Relaxed structures: F-43m CdTe(110) on P63/mmc BaAgSb(10-12)

2 cells of CdTe(110) on 1 of BaAgSb(10-12), with [1-10] along [1-210]; the film is strained by +5.0% and −4.6% in the plane and +0.6% along its normal. The learned potential PET-MAD placed the film on the substrate, for up to three pairs of terminations. DFT then relaxed up to 6 Å on each side of the interface, with the rest of the substrate held and the rest of the film rigid, and the same atoms of each slab alone.

The interface (16 Ag, 16 Ba, 20 Cd, 16 Sb and 20 Te atoms), relaxed in r2SCAN+rVV10:
88
Lattice="4.8441 0 0 0 12.4575 0 0 0 60.48" pbc="T T F"
Sb 0.006 7.747 7.258
Ag 2.424 1.588 7.507
Ba 2.424 5.281 7.564
Ba 0.002 11.232 7.746
Sb 0.002 2.489 8.09
Ag 2.429 8.707 8.213
Ag 0.003 4.399 10.188
Sb 2.424 10.691 10.224
Ba 2.421 1.774 10.839
Ba 0.001 7.975 10.761
Sb 2.423 5.298 11.275
Ag 0.004 11.579 11.3
Sb 0 0.974 13.356
Ag 2.422 7.203 13.356
Ba 0 4.559 13.873
Ba 2.422 10.788 13.873
Ag 2.422 1.916 14.39
Sb 0 8.144 14.39
Sb 2.422 3.799 16.457
Ag 0 10.028 16.457
Ba 0 1.156 16.974
Ba 2.422 7.385 16.974
Ag 0 4.741 17.491
Sb 2.422 10.97 17.491
Ag 2.422 0.396 19.558
Sb 0 6.625 19.558
Ba 2.422 3.981 20.075
Ba 0 10.21 20.075
Sb 0 1.338 20.592
Ag 2.422 7.566 20.592
Ag 0 3.221 22.659
Sb 2.422 9.45 22.659
Ba 2.422 0.578 23.176
Ba 0 6.807 23.176
Sb 2.422 4.163 23.692
Ag 0 10.392 23.692
Ag 2.422 6.035 25.721
Sb 0 12.328 25.772
Ba 4.842 3.406 26.326
Ba 2.422 9.605 26.252
Sb 0 6.955 26.722
Ag 2.421 0.753 26.897
Ag 0 8.838 28.787
Sb 2.418 2.745 29.033
Ba 2.421 6.248 29.234
Ba 4.843 12.321 29.396
Sb 2.422 9.833 29.724
Ag 4.84 3.623 30.187
Te 0.011 6.334 31.814
Cd 2.422 2.186 31.959
Cd 2.486 8.289 32.046
Te 0 0.792 32.536
Te 2.427 3.673 34.43
Cd 0.004 5.124 34.431
Te 2.427 9.764 34.423
Cd 0.003 11.272 34.507
Te 0.007 0.496 36.769
Cd 2.429 2 36.769
Te 0.007 6.724 36.769
Cd 2.429 8.229 36.769
Te 2.429 3.61 39.09
Cd 0.007 5.115 39.09
Te 2.429 9.839 39.09
Cd 0.007 11.343 39.09
Te 0.007 0.496 41.41
Cd 2.429 2 41.411
Te 0.007 6.724 41.41
Cd 2.429 8.229 41.411
Te 2.429 3.61 43.731
Cd 0.007 5.115 43.732
Te 2.429 9.839 43.731
Cd 0.007 11.343 43.732
Te 0.007 0.496 46.052
Cd 2.429 2 46.053
Te 0.007 6.724 46.052
Cd 2.429 8.229 46.053
Te 2.429 3.61 48.373
Cd 0.007 5.115 48.374
Te 2.429 9.839 48.373
Cd 0.007 11.343 48.374
Te 0.007 0.537 50.66
Te 0.007 6.766 50.66
Cd 2.43 2.057 50.768
Cd 2.43 8.285 50.768
Cd 0.014 4.639 52.457
Cd 0.014 10.868 52.457
Te 2.436 3.44 53.213
Te 2.436 9.668 53.213

The strained slab of F-43m CdTe(110) alone (20 Cd and 20 Te atoms), relaxed in r2SCAN+rVV10:
40
Lattice="4.8441 0 0 0 12.4575 0 0 0 34.56" pbc="T T F"
Te 0.009 0.317 6.637
Te 0.01 6.546 6.637
Cd 2.432 1.517 7.394
Cd 2.432 7.746 7.394
Cd 0.004 5.165 9.084
Cd 0.004 11.395 9.084
Te 2.425 3.645 9.191
Te 2.424 9.874 9.191
Te 0.003 0.488 11.479
Cd 2.425 1.993 11.479
Te 0.003 6.717 11.479
Cd 2.425 8.221 11.479
Te 2.425 3.602 13.799
Cd 0.003 5.107 13.8
Te 2.425 9.831 13.799
Cd 0.003 11.336 13.8
Te 0.003 0.488 16.12
Cd 2.425 1.993 16.121
Te 0.003 6.717 16.12
Cd 2.425 8.221 16.121
Te 2.425 3.602 18.441
Cd 0.003 5.107 18.442
Te 2.425 9.831 18.441
Cd 0.003 11.336 18.442
Te 0.003 0.488 20.762
Cd 2.425 1.993 20.763
Te 0.003 6.717 20.762
Cd 2.425 8.221 20.763
Te 2.425 3.602 23.083
Cd 0.003 5.107 23.084
Te 2.425 9.831 23.083
Cd 0.003 11.336 23.084
Te 0.002 0.529 25.37
Te 0.002 6.758 25.37
Cd 2.426 2.049 25.478
Cd 2.426 8.278 25.478
Cd 0.01 4.632 27.167
Cd 0.01 10.86 27.167
Te 2.432 3.432 27.923
Te 2.432 9.661 27.923
